Relaxed crystal structures

Ni5Zn (P-62m), relaxed in r2SCAN:
{"group": "P-62m", "cell": {"a": 4.302, "c": 4.061}, "sites": [["Zn", "1a", 0, 0, 0], ["Ni", "2c", "1/3", "2/3", 0], ["Ni", "3g", 0.3421, 0, 0.5]]}

ScNi5 (P63mc), relaxed in r2SCAN:
{"group": "P6_3mc", "cell": {"a": 4.696, "c": 7.63}, "sites": [["Sc", "2b", "1/3", "2/3", 0.063], ["Ni", "2b", "1/3", "2/3", 0.4445], ["Ni", "2a", 0, 0, -0.0103], ["Ni", "6c", 0.8312, 0.1688, 0.2452]]}

Ni5Zn (P63/mcm), relaxed in r2SCAN:
{"group": "P6_3/mcm", "cell": {"a": 4.302, "c": 8.134}, "sites": [["Zn", "2b", 0, 0, 0], ["Ni", "4d", "1/3", "2/3", 0], ["Ni", "6g", 0.3417, 0, 0.25]]}

Ni5Zn (Pmmn), relaxed in r2SCAN:
{"group": "Pmmn", "origin": 2, "cell": {"a": 7.456, "b": 4.06, "c": 4.306}, "sites": [["Zn", "2a", 0.25, 0.25, 0.0827], ["Ni", "4f", 0.5817, 0.25, 0.0894], ["Ni", "2b", 0.25, 0.75, 0.4247], ["Ni", "4f", 0.0808, 0.25, 0.5814]]}

SrNi5 (Pnma), relaxed in r2SCAN:
{"group": "Pnma", "cell": {"a": 12.132, "b": 4.771, "c": 6.228}, "sites": [["Sr", "4c", 0.4112, 0.25, 0.8689], ["Ni", "4c", 0.2106, 0.25, 0.1662], ["Ni", "4c", 0.2205, 0.25, 0.5601], ["Ni", "4c", 0.0147, 0.25, 0.0604], ["Ni", "8d", 0.3513, -0.0009, 0.3559]]}
